Relaxed structures from a DFT study of SiHCl3 adsorbed on Si-terminated CoSi2(111) precovered with 9.0 Cl per nm²

They can include metastable forms and reference structures, such as a clean host or a free molecule. Learned potentials proposed many of the starting structures, and made any amorphous part.

A slab (Cl10Co36Si72), relaxed in rev-vdW-DF2 with the first 54 atoms held:
118
Lattice="11.3475 0 0 -5.6737 9.8272 0 0 0 27.5" pbc="T T F"
Si 0 2.184 6
Si 3.783 2.184 6
Si 7.565 2.184 6
Si -1.891 5.46 6
Si 1.891 5.46 6
Si 5.674 5.46 6
Si -3.782 8.735 6
Si 0 8.735 6
Si 3.783 8.735 6
Co 1.891 1.092 6.772
Co 5.674 1.092 6.772
Co 9.456 1.092 6.772
Co 0 4.368 6.772
Co 3.783 4.368 6.772
Co 7.565 4.368 6.772
Co -1.891 7.643 6.772
Co 1.891 7.643 6.772
Co 5.674 7.643 6.772
Si 0 0 7.544
Si 3.783 0 7.544
Si 7.565 0 7.544
Si -1.891 3.276 7.544
Si 1.891 3.276 7.544
Si 5.674 3.276 7.544
Si -3.783 6.552 7.544
Si 0 6.552 7.544
Si 3.783 6.552 7.544
Si 1.891 1.092 9.088
Si 5.674 1.092 9.088
Si 9.456 1.092 9.088
Si 0 4.368 9.088
Si 3.783 4.368 9.088
Si 7.565 4.368 9.088
Si -1.891 7.643 9.088
Si 1.891 7.643 9.088
Si 5.674 7.643 9.088
Co 0 0 9.861
Co 3.783 0 9.861
Co 7.565 0 9.861
Co -1.891 3.276 9.861
Co 1.891 3.276 9.861
Co 5.674 3.276 9.861
Co -3.783 6.552 9.861
Co 0 6.552 9.861
Co 3.783 6.552 9.861
Si 0 2.184 10.633
Si 3.783 2.184 10.633
Si 7.565 2.184 10.633
Si -1.891 5.46 10.633
Si 1.891 5.46 10.633
Si 5.674 5.46 10.633
Si -3.782 8.735 10.633
Si 0 8.735 10.633
Si 3.783 8.735 10.633
Si 5.664 3.25 12.135
Si 9.454 3.248 12.129
Si 1.894 3.263 12.144
Si -0.004 6.529 12.139
Si 3.761 6.531 12.146
Si 7.558 6.532 12.129
Si -5.663 9.813 12.137
Si -1.883 9.805 12.144
Si 1.881 9.786 12.146
Co 7.542 2.146 13
Co -0.004 2.17 13.017
Co 3.772 2.161 13.026
Co -1.929 5.42 12.992
Co 5.645 5.432 13.002
Co 1.861 5.455 13.045
Co -3.78 8.713 13.017
Co -0.003 8.686 13.05
Co 3.765 8.706 13.014
Si 9.46 1.076 13.506
Si 7.541 4.338 13.519
Si 5.676 7.633 13.506
Si 1.89 1.077 13.557
Si 5.667 1.06 13.556
Si -0.005 4.354 13.551
Si 3.763 4.357 13.553
Si -1.892 7.625 13.554
Si 1.903 7.635 13.647
Si 8.291 2.575 15.231
Si -1.265 5.801 15.185
Si 6.396 5.861 15.232
Si 0.751 2.638 15.311
Si 4.518 2.587 15.304
Si 2.597 5.866 15.307
Si -2.995 9.128 15.311
Si 0.723 9.111 15.313
Si 4.543 9.151 15.277
Co 2.641 1.504 15.623
Co 6.42 1.483 15.614
Co 10.234 1.517 15.552
Co 8.251 4.74 15.619
Co 4.514 4.786 15.611
Co 6.451 8.072 15.553
Co 0.679 4.854 15.688
Co -1.112 7.957 15.69
Co 2.711 8.095 15.788
Si 0.766 0.424 16.595
Si 4.55 0.391 16.638
Si 8.366 0.536 16.609
Si -1.191 3.653 16.607
Si 2.63 3.716 16.637
Si 6.408 3.681 16.627
Si -3.09 6.942 16.608
Si 4.667 6.948 16.607
Si 0.181 6.636 17.146
Cl 1.935 7.645 17.862
Cl -1.272 3.382 18.644
Cl -3.363 6.993 18.645
Cl 4.52 0.341 18.703
Cl 0.704 0.381 18.655
Cl 8.355 0.654 18.674
Cl 6.325 3.627 18.687
Cl 2.578 3.711 18.702
Cl 4.762 6.872 18.671
Cl -0.359 6.321 19.131

A slab (Cl10Co36Si72), relaxed in rev-vdW-DF2 with the first 54 atoms held:
118
Lattice="11.3475 0 0 -5.6737 9.8272 0 0 0 27.5" pbc="T T F"
Si 0 2.184 6
Si 3.783 2.184 6
Si 7.565 2.184 6
Si -1.891 5.46 6
Si 1.891 5.46 6
Si 5.674 5.46 6
Si -3.782 8.735 6
Si 0 8.735 6
Si 3.783 8.735 6
Co 1.891 1.092 6.772
Co 5.674 1.092 6.772
Co 9.456 1.092 6.772
Co 0 4.368 6.772
Co 3.783 4.368 6.772
Co 7.565 4.368 6.772
Co -1.891 7.643 6.772
Co 1.891 7.643 6.772
Co 5.674 7.643 6.772
Si 0 0 7.544
Si 3.783 0 7.544
Si 7.565 0 7.544
Si -1.891 3.276 7.544
Si 1.891 3.276 7.544
Si 5.674 3.276 7.544
Si -3.783 6.552 7.544
Si 0 6.552 7.544
Si 3.783 6.552 7.544
Si 1.891 1.092 9.088
Si 5.674 1.092 9.088
Si 9.456 1.092 9.088
Si 0 4.368 9.088
Si 3.783 4.368 9.088
Si 7.565 4.368 9.088
Si -1.891 7.643 9.088
Si 1.891 7.643 9.088
Si 5.674 7.643 9.088
Co 0 0 9.861
Co 3.783 0 9.861
Co 7.565 0 9.861
Co -1.891 3.276 9.861
Co 1.891 3.276 9.861
Co 5.674 3.276 9.861
Co -3.783 6.552 9.861
Co 0 6.552 9.861
Co 3.783 6.552 9.861
Si 0 2.184 10.633
Si 3.783 2.184 10.633
Si 7.565 2.184 10.633
Si -1.891 5.46 10.633
Si 1.891 5.46 10.633
Si 5.674 5.46 10.633
Si -3.782 8.735 10.633
Si 0 8.735 10.633
Si 3.783 8.735 10.633
Si -1.885 3.265 12.133
Si 1.874 3.26 12.145
Si 5.668 3.266 12.129
Si 3.78 6.536 12.142
Si 7.575 6.525 12.139
Si -1.9 9.795 12.137
Si 1.888 9.801 12.134
Si 5.675 9.799 12.141
Si -0.008 6.524 12.151
Co -0.018 2.164 13.026
Co 3.755 2.159 12.997
Co 7.55 2.167 12.996
Co 1.871 5.443 13.015
Co 5.659 5.436 13.012
Co -3.789 8.692 13.029
Co -0.018 8.711 13.015
Co 3.758 8.702 13.019
Co -1.889 5.431 13.053
Si 1.88 1.061 13.526
Si 5.663 1.098 13.505
Si 9.45 1.067 13.508
Si 3.774 4.359 13.53
Si 7.56 4.359 13.528
Si 5.668 7.627 13.549
Si 0.015 4.346 13.62
Si -1.882 7.624 13.588
Si 1.886 7.626 13.578
Si 4.521 2.589 15.235
Si 8.301 2.58 15.23
Si 0.735 9.215 15.172
Si 0.738 2.552 15.299
Si -1.13 5.88 15.308
Si 2.59 5.871 15.281
Si 6.402 5.851 15.304
Si -3.028 9.099 15.316
Si 4.479 9.091 15.313
Co 2.652 1.47 15.566
Co 6.424 1.533 15.593
Co 10.206 1.466 15.561
Co 4.506 4.787 15.599
Co 8.324 4.778 15.592
Co 6.415 8.042 15.622
Co -1.07 8.079 15.701
Co 2.553 8.072 15.72
Co 0.744 4.69 15.788
Si 0.75 0.396 16.6
Si 4.535 0.461 16.614
Si 8.314 0.473 16.626
Si -1.247 3.589 16.604
Si 2.726 3.587 16.605
Si 6.428 3.694 16.614
Si -3.024 6.949 16.635
Si 4.504 6.943 16.638
Si 0.755 7.644 17.184
Cl 0.752 5.614 17.857
Cl 0.722 0.39 18.661
Cl 4.283 0.615 18.65
Cl 8.531 0.643 18.664
Cl -1.349 3.52 18.668
Cl 2.798 3.501 18.67
Cl 6.395 3.706 18.676
Cl -3.031 6.919 18.7
Cl 4.463 6.921 18.705
Cl 0.75 8.241 19.176

A slab (Cl10Co36Si72), relaxed in rev-vdW-DF2 with the first 54 atoms held:
118
Lattice="11.3475 0 0 -5.6737 9.8272 0 0 0 27.5" pbc="T T F"
Si 0 2.184 6
Si 3.783 2.184 6
Si 7.565 2.184 6
Si -1.891 5.46 6
Si 1.891 5.46 6
Si 5.674 5.46 6
Si -3.782 8.735 6
Si 0 8.735 6
Si 3.783 8.735 6
Co 1.891 1.092 6.772
Co 5.674 1.092 6.772
Co 9.456 1.092 6.772
Co 0 4.368 6.772
Co 3.783 4.368 6.772
Co 7.565 4.368 6.772
Co -1.891 7.643 6.772
Co 1.891 7.643 6.772
Co 5.674 7.643 6.772
Si 0 0 7.544
Si 3.783 0 7.544
Si 7.565 0 7.544
Si -1.891 3.276 7.544
Si 1.891 3.276 7.544
Si 5.674 3.276 7.544
Si -3.783 6.552 7.544
Si 0 6.552 7.544
Si 3.783 6.552 7.544
Si 1.891 1.092 9.088
Si 5.674 1.092 9.088
Si 9.456 1.092 9.088
Si 0 4.368 9.088
Si 3.783 4.368 9.088
Si 7.565 4.368 9.088
Si -1.891 7.643 9.088
Si 1.891 7.643 9.088
Si 5.674 7.643 9.088
Co 0 0 9.861
Co 3.783 0 9.861
Co 7.565 0 9.861
Co -1.891 3.276 9.861
Co 1.891 3.276 9.861
Co 5.674 3.276 9.861
Co -3.783 6.552 9.861
Co 0 6.552 9.861
Co 3.783 6.552 9.861
Si 0 2.184 10.633
Si 3.783 2.184 10.633
Si 7.565 2.184 10.633
Si -1.891 5.46 10.633
Si 1.891 5.46 10.633
Si 5.674 5.46 10.633
Si -3.782 8.735 10.633
Si 0 8.735 10.633
Si 3.783 8.735 10.633
Si 1.882 3.252 12.13
Si -0.005 6.521 12.13
Si -1.898 9.8 12.127
Si 7.607 0.006 12.195
Si 9.391 3.208 12.188
Si 5.718 3.278 12.195
Si 7.506 6.482 12.18
Si 3.827 6.556 12.198
Si 5.611 9.767 12.179
Co -0.04 2.137 12.879
Co -1.93 5.408 12.879
Co -3.818 8.688 12.856
Co 3.742 2.145 12.984
Co 1.859 5.42 12.994
Co -0.036 8.689 12.983
Co 7.57 2.168 13.218
Co 5.688 5.44 13.198
Co 3.788 8.73 13.197
Si 1.834 1.045 13.487
Si 5.639 1.055 13.524
Si -0.055 4.317 13.486
Si 3.755 4.334 13.538
Si -1.942 7.586 13.488
Si 1.862 7.611 13.537
Si 5.757 7.675 13.833
Si 9.54 1.139 13.875
Si 7.662 4.392 13.875
Si -3.421 8.919 15.104
Si 0.319 2.362 15.187
Si -1.558 5.611 15.188
Si 4.207 2.407 15.297
Si 2.343 5.697 15.31
Si 0.423 8.957 15.298
Si 6.15 5.718 15.496
Si 4.26 8.986 15.494
Si 8.038 2.436 15.557
Co 0.447 4.603 15.626
Co 2.309 1.313 15.658
Co 6.118 1.327 15.661
Co 4.249 4.607 15.683
Co -1.472 7.857 15.662
Co 2.348 7.894 15.682
Co 9.884 1.338 16.216
Co 8.011 4.582 16.219
Co 6.141 7.893 16.156
Si 4.186 0.212 16.584
Si 2.306 3.492 16.584
Si 0.413 6.771 16.585
Si 7.879 0.183 16.732
Si 0.631 0.296 16.69
Si 6.003 3.429 16.733
Si 4.142 6.74 16.725
Si -3.194 6.927 16.705
Si -1.263 3.617 16.806
Cl -4.383 8.357 18.311
Cl 10.732 0.834 18.353
Cl 7.996 5.556 18.352
Cl 4.168 0.197 18.658
Cl 2.333 3.417 18.652
Cl 0.367 6.822 18.653
Cl 7.617 0.091 18.784
Cl 5.793 3.239 18.785
Cl 3.96 6.634 18.784
Cl -0.978 3.779 18.864

A slab (Cl10Co36Si72), relaxed in rev-vdW-DF2 with the first 54 atoms held:
118
Lattice="11.3475 0 0 -5.6737 9.8272 0 0 0 27.5" pbc="T T F"
Si 0 2.184 6
Si 3.783 2.184 6
Si 7.565 2.184 6
Si -1.891 5.46 6
Si 1.891 5.46 6
Si 5.674 5.46 6
Si -3.782 8.735 6
Si 0 8.735 6
Si 3.783 8.735 6
Co 1.891 1.092 6.772
Co 5.674 1.092 6.772
Co 9.456 1.092 6.772
Co 0 4.368 6.772
Co 3.783 4.368 6.772
Co 7.565 4.368 6.772
Co -1.891 7.643 6.772
Co 1.891 7.643 6.772
Co 5.674 7.643 6.772
Si 0 0 7.544
Si 3.783 0 7.544
Si 7.565 0 7.544
Si -1.891 3.276 7.544
Si 1.891 3.276 7.544
Si 5.674 3.276 7.544
Si -3.783 6.552 7.544
Si 0 6.552 7.544
Si 3.783 6.552 7.544
Si 1.891 1.092 9.088
Si 5.674 1.092 9.088
Si 9.456 1.092 9.088
Si 0 4.368 9.088
Si 3.783 4.368 9.088
Si 7.565 4.368 9.088
Si -1.891 7.643 9.088
Si 1.891 7.643 9.088
Si 5.674 7.643 9.088
Co 0 0 9.861
Co 3.783 0 9.861
Co 7.565 0 9.861
Co -1.891 3.276 9.861
Co 1.891 3.276 9.861
Co 5.674 3.276 9.861
Co -3.783 6.552 9.861
Co 0 6.552 9.861
Co 3.783 6.552 9.861
Si 0 2.184 10.633
Si 3.783 2.184 10.633
Si 7.565 2.184 10.633
Si -1.891 5.46 10.633
Si 1.891 5.46 10.633
Si 5.674 5.46 10.633
Si -3.782 8.735 10.633
Si 0 8.735 10.633
Si 3.783 8.735 10.633
Si 0.027 0.031 12.146
Si 5.643 3.245 12.137
Si -1.881 3.261 12.143
Si 3.789 6.545 12.14
Si 7.576 6.511 12.148
Si 1.855 3.287 12.171
Si -0.002 6.522 12.161
Si -1.884 9.787 12.159
Si 1.865 9.774 12.156
Co 1.891 5.505 12.948
Co 3.796 8.728 12.891
Co 3.728 2.149 13.004
Co 7.511 2.138 12.964
Co 5.638 5.414 12.986
Co -3.803 8.698 13.015
Co -0.029 2.223 13.116
Co -1.88 5.396 13.061
Co 0.015 8.667 13.099
Si 9.429 1.058 13.497
Si 7.54 4.332 13.522
Si 3.736 4.357 13.545
Si 5.648 7.618 13.502
Si 1.858 1.069 13.577
Si 5.631 1.063 13.551
Si -1.909 7.611 13.563
Si 2.006 7.662 13.74
Si 0.106 4.418 13.782
Si 8.119 2.472 15.211
Si 4.243 8.937 15.242
Si 4.35 2.53 15.299
Si 2.263 5.686 15.286
Si -1.362 5.77 15.3
Si 6.237 5.757 15.258
Si -3.179 9.062 15.31
Si 0.634 9.06 15.341
Si 0.536 2.52 15.431
Co 10.023 1.331 15.617
Co 6.273 7.974 15.606
Co 2.473 1.433 15.688
Co 6.245 1.425 15.659
Co 4.291 4.739 15.67
Co 8.136 4.662 15.654
Co -1.26 7.978 15.686
Co 2.467 7.867 16.085
Co 0.427 4.654 16.152
Si 0.558 0.279 16.606
Si 4.37 0.344 16.63
Si 6.24 3.62 16.61
Si -3.214 6.882 16.611
Si 8.162 0.405 16.655
Si -1.507 3.411 16.704
Si 2.512 3.571 16.711
Si 4.518 6.862 16.695
Si 0.384 6.926 16.792
Cl -0.118 5.445 18.287
Cl 1.852 7.573 18.266
Cl 0.527 0.279 18.673
Cl 4.311 0.268 18.698
Cl 7.91 0.627 18.696
Cl -1.725 3.1 18.744
Cl 6.126 3.594 18.669
Cl 4.807 6.79 18.744
Cl -3.187 6.874 18.679
Cl 2.595 3.49 18.778

A slab (Cl13Co36HSi73), relaxed in rev-vdW-DF2 with the first 54 atoms held:
123
Lattice="11.3475 0 0 -5.6737 9.8272 0 0 0 30" pbc="T T F"
Si 0 2.184 6
Si 3.783 2.184 6
Si 7.565 2.184 6
Si -1.891 5.46 6
Si 1.891 5.46 6
Si 5.674 5.46 6
Si -3.782 8.735 6
Si 0 8.735 6
Si 3.783 8.735 6
Co 1.891 1.092 6.772
Co 5.674 1.092 6.772
Co 9.456 1.092 6.772
Co 0 4.368 6.772
Co 3.783 4.368 6.772
Co 7.565 4.368 6.772
Co -1.891 7.643 6.772
Co 1.891 7.643 6.772
Co 5.674 7.643 6.772
Si 0 0 7.544
Si 3.783 0 7.544
Si 7.565 0 7.544
Si -1.891 3.276 7.544
Si 1.891 3.276 7.544
Si 5.674 3.276 7.544
Si -3.783 6.552 7.544
Si 0 6.552 7.544
Si 3.783 6.552 7.544
Si 1.891 1.092 9.088
Si 5.674 1.092 9.088
Si 9.456 1.092 9.088
Si 0 4.368 9.088
Si 3.783 4.368 9.088
Si 7.565 4.368 9.088
Si -1.891 7.643 9.088
Si 1.891 7.643 9.088
Si 5.674 7.643 9.088
Co 0 0 9.861
Co 3.783 0 9.861
Co 7.565 0 9.861
Co -1.891 3.276 9.861
Co 1.891 3.276 9.861
Co 5.674 3.276 9.861
Co -3.783 6.552 9.861
Co 0 6.552 9.861
Co 3.783 6.552 9.861
Si 0 2.184 10.633
Si 3.783 2.184 10.633
Si 7.565 2.184 10.633
Si -1.891 5.46 10.633
Si 1.891 5.46 10.633
Si 5.674 5.46 10.633
Si -3.782 8.735 10.633
Si 0 8.735 10.633
Si 3.783 8.735 10.633
Si -1.885 3.265 12.133
Si 1.873 3.261 12.144
Si 5.667 3.266 12.128
Si 3.779 6.536 12.142
Si 7.575 6.525 12.139
Si -1.9 9.795 12.137
Si 1.888 9.801 12.134
Si 5.675 9.799 12.141
Si -0.008 6.524 12.152
Co -0.019 2.164 13.025
Co 3.755 2.159 12.996
Co 7.549 2.166 12.996
Co 1.871 5.443 13.015
Co 5.659 5.436 13.012
Co -3.789 8.692 13.029
Co -0.018 8.71 13.015
Co 3.758 8.702 13.019
Co -1.889 5.43 13.053
Si 1.88 1.061 13.525
Si 5.662 1.098 13.505
Si 9.449 1.067 13.507
Si 3.773 4.359 13.53
Si 7.56 4.359 13.528
Si 5.667 7.627 13.548
Si 0.015 4.346 13.621
Si -1.882 7.624 13.588
Si 1.886 7.626 13.58
Si 4.52 2.59 15.235
Si 8.301 2.58 15.23
Si 0.735 9.215 15.173
Si 0.738 2.552 15.299
Si -1.131 5.879 15.308
Si 2.588 5.87 15.282
Si 6.402 5.85 15.304
Si -3.029 9.099 15.315
Si 4.477 9.09 15.314
Co 2.652 1.471 15.564
Co 6.423 1.533 15.591
Co 10.205 1.466 15.561
Co 4.504 4.787 15.6
Co 8.324 4.777 15.592
Co 6.415 8.041 15.621
Co -1.071 8.078 15.703
Co 2.551 8.071 15.723
Co 0.743 4.689 15.791
Si 0.749 0.396 16.596
Si 4.535 0.461 16.609
Si 8.313 0.472 16.627
Si -1.247 3.587 16.605
Si 2.725 3.586 16.607
Si 6.428 3.693 16.616
Si -3.025 6.948 16.63
Si 4.504 6.943 16.64
Si 0.751 7.643 17.186
Cl 0.753 5.615 17.86
Cl 4.288 0.629 18.645
Cl 0.72 0.393 18.656
Cl 8.529 0.638 18.666
Cl -1.347 3.517 18.67
Cl 2.793 3.497 18.672
Cl 6.392 3.706 18.677
Cl -3.044 6.906 18.696
Cl 4.469 6.924 18.707
Cl 0.741 8.241 19.182
H -1.973 8.588 21.113
Cl 2.526 1.308 21.831
Cl 6.583 8.214 21.794
Si -2.95 9.114 22.086
Cl -2.299 8.73 23.984

A slab (Cl13Co36HSi73), relaxed in rev-vdW-DF2 with the first 54 atoms held:
123
Lattice="11.3475 0 0 -5.6737 9.8272 0 0 0 30" pbc="T T F"
Si 0 2.184 6
Si 3.783 2.184 6
Si 7.565 2.184 6
Si -1.891 5.46 6
Si 1.891 5.46 6
Si 5.674 5.46 6
Si -3.782 8.735 6
Si 0 8.735 6
Si 3.783 8.735 6
Co 1.891 1.092 6.772
Co 5.674 1.092 6.772
Co 9.456 1.092 6.772
Co 0 4.368 6.772
Co 3.783 4.368 6.772
Co 7.565 4.368 6.772
Co -1.891 7.643 6.772
Co 1.891 7.643 6.772
Co 5.674 7.643 6.772
Si 0 0 7.544
Si 3.783 0 7.544
Si 7.565 0 7.544
Si -1.891 3.276 7.544
Si 1.891 3.276 7.544
Si 5.674 3.276 7.544
Si -3.783 6.552 7.544
Si 0 6.552 7.544
Si 3.783 6.552 7.544
Si 1.891 1.092 9.088
Si 5.674 1.092 9.088
Si 9.456 1.092 9.088
Si 0 4.368 9.088
Si 3.783 4.368 9.088
Si 7.565 4.368 9.088
Si -1.891 7.643 9.088
Si 1.891 7.643 9.088
Si 5.674 7.643 9.088
Co 0 0 9.861
Co 3.783 0 9.861
Co 7.565 0 9.861
Co -1.891 3.276 9.861
Co 1.891 3.276 9.861
Co 5.674 3.276 9.861
Co -3.783 6.552 9.861
Co 0 6.552 9.861
Co 3.783 6.552 9.861
Si 0 2.184 10.633
Si 3.783 2.184 10.633
Si 7.565 2.184 10.633
Si -1.891 5.46 10.633
Si 1.891 5.46 10.633
Si 5.674 5.46 10.633
Si -3.782 8.735 10.633
Si 0 8.735 10.633
Si 3.783 8.735 10.633
Si -1.885 3.265 12.133
Si 1.873 3.26 12.145
Si 5.667 3.265 12.129
Si 3.779 6.536 12.142
Si 7.575 6.525 12.139
Si -1.9 9.795 12.137
Si 1.888 9.801 12.134
Si 5.675 9.8 12.141
Si -0.008 6.524 12.152
Co -0.019 2.164 13.026
Co 3.755 2.159 12.997
Co 7.549 2.166 12.996
Co 1.871 5.443 13.014
Co 5.659 5.435 13.012
Co -3.789 8.692 13.029
Co -0.018 8.711 13.015
Co 3.758 8.702 13.019
Co -1.889 5.43 13.054
Si 1.88 1.06 13.526
Si 5.662 1.098 13.506
Si 9.449 1.067 13.507
Si 3.773 4.359 13.529
Si 7.56 4.359 13.528
Si 5.667 7.627 13.547
Si 0.015 4.346 13.622
Si -1.882 7.624 13.588
Si 1.886 7.626 13.579
Si 4.52 2.588 15.236
Si 8.299 2.579 15.231
Si 0.734 9.215 15.173
Si 0.738 2.552 15.299
Si -1.131 5.879 15.309
Si 2.587 5.869 15.281
Si 6.401 5.85 15.303
Si -3.028 9.098 15.316
Si 4.477 9.091 15.312
Co 2.652 1.47 15.565
Co 6.422 1.533 15.596
Co 10.204 1.466 15.561
Co 4.504 4.786 15.599
Co 8.323 4.777 15.592
Co 6.414 8.041 15.62
Co -1.07 8.077 15.703
Co 2.551 8.071 15.721
Co 0.742 4.688 15.792
Si 0.749 0.395 16.596
Si 4.533 0.46 16.616
Si 8.314 0.472 16.627
Si -1.248 3.588 16.606
Si 2.725 3.586 16.607
Si 6.427 3.694 16.616
Si -3.025 6.948 16.632
Si 4.502 6.942 16.634
Si 0.754 7.644 17.187
Cl 0.754 5.614 17.86
Cl 0.72 0.39 18.655
Cl 4.275 0.61 18.653
Cl 8.534 0.639 18.666
Cl -1.351 3.52 18.671
Cl 2.798 3.498 18.673
Cl 6.393 3.71 18.679
Cl -3.034 6.918 18.695
Cl 4.461 6.919 18.698
Cl 0.748 8.241 19.182
Cl 6.399 6.145 21.799
Cl -3.275 9.036 21.765
Cl 4.73 9.039 21.762
Si 6.4 8.083 22.454
H 6.398 8.101 23.929

A slab (Cl13Co36HSi73), relaxed in rev-vdW-DF2 with the first 54 atoms held:
123
Lattice="11.3475 0 0 -5.6737 9.8272 0 0 0 30" pbc="T T F"
Si 0 2.184 6
Si 3.783 2.184 6
Si 7.565 2.184 6
Si -1.891 5.46 6
Si 1.891 5.46 6
Si 5.674 5.46 6
Si -3.782 8.735 6
Si 0 8.735 6
Si 3.783 8.735 6
Co 1.891 1.092 6.772
Co 5.674 1.092 6.772
Co 9.456 1.092 6.772
Co 0 4.368 6.772
Co 3.783 4.368 6.772
Co 7.565 4.368 6.772
Co -1.891 7.643 6.772
Co 1.891 7.643 6.772
Co 5.674 7.643 6.772
Si 0 0 7.544
Si 3.783 0 7.544
Si 7.565 0 7.544
Si -1.891 3.276 7.544
Si 1.891 3.276 7.544
Si 5.674 3.276 7.544
Si -3.783 6.552 7.544
Si 0 6.552 7.544
Si 3.783 6.552 7.544
Si 1.891 1.092 9.088
Si 5.674 1.092 9.088
Si 9.456 1.092 9.088
Si 0 4.368 9.088
Si 3.783 4.368 9.088
Si 7.565 4.368 9.088
Si -1.891 7.643 9.088
Si 1.891 7.643 9.088
Si 5.674 7.643 9.088
Co 0 0 9.861
Co 3.783 0 9.861
Co 7.565 0 9.861
Co -1.891 3.276 9.861
Co 1.891 3.276 9.861
Co 5.674 3.276 9.861
Co -3.783 6.552 9.861
Co 0 6.552 9.861
Co 3.783 6.552 9.861
Si 0 2.184 10.633
Si 3.783 2.184 10.633
Si 7.565 2.184 10.633
Si -1.891 5.46 10.633
Si 1.891 5.46 10.633
Si 5.674 5.46 10.633
Si -3.782 8.735 10.633
Si 0 8.735 10.633
Si 3.783 8.735 10.633
Si -1.885 3.265 12.133
Si 1.874 3.26 12.145
Si 5.668 3.266 12.129
Si 3.779 6.536 12.142
Si 7.576 6.525 12.139
Si -1.9 9.795 12.137
Si 1.888 9.801 12.134
Si 5.675 9.799 12.141
Si -0.008 6.524 12.152
Co -0.019 2.164 13.026
Co 3.755 2.159 12.997
Co 7.549 2.167 12.996
Co 1.872 5.443 13.015
Co 5.659 5.436 13.012
Co -3.789 8.692 13.03
Co -0.018 8.711 13.015
Co 3.758 8.702 13.019
Co -1.888 5.43 13.053
Si 1.88 1.061 13.526
Si 5.662 1.098 13.507
Si 9.449 1.067 13.507
Si 3.773 4.359 13.529
Si 7.56 4.359 13.528
Si 5.668 7.627 13.548
Si 0.015 4.346 13.621
Si -1.882 7.624 13.588
Si 1.886 7.626 13.578
Si 4.52 2.589 15.236
Si 8.299 2.58 15.231
Si 0.734 9.215 15.174
Si 0.738 2.552 15.299
Si -1.13 5.879 15.309
Si 2.588 5.87 15.28
Si 6.402 5.851 15.303
Si -3.027 9.099 15.315
Si 4.478 9.091 15.313
Co 2.652 1.47 15.566
Co 6.422 1.533 15.596
Co 10.205 1.467 15.561
Co 4.505 4.787 15.598
Co 8.324 4.778 15.592
Co 6.416 8.042 15.622
Co -1.07 8.077 15.703
Co 2.552 8.071 15.72
Co 0.743 4.689 15.791
Si 0.75 0.396 16.595
Si 4.533 0.46 16.616
Si 8.314 0.472 16.627
Si -1.248 3.588 16.606
Si 2.726 3.587 16.607
Si 6.428 3.694 16.616
Si -3.024 6.948 16.631
Si 4.503 6.942 16.634
Si 0.755 7.643 17.187
Cl 0.754 5.614 17.86
Cl 0.714 0.4 18.657
Cl 4.274 0.608 18.654
Cl 8.536 0.639 18.665
Cl -1.351 3.521 18.67
Cl 2.802 3.501 18.672
Cl 6.394 3.712 18.678
Cl -3.03 6.907 18.698
Cl 4.458 6.917 18.698
Cl 0.753 8.242 19.179
H -3.853 8.737 21.2
Cl 6.363 6.147 21.83
Cl 4.672 9.026 21.78
Si 6.497 8.167 22.126
Cl -4.283 8.535 24.053
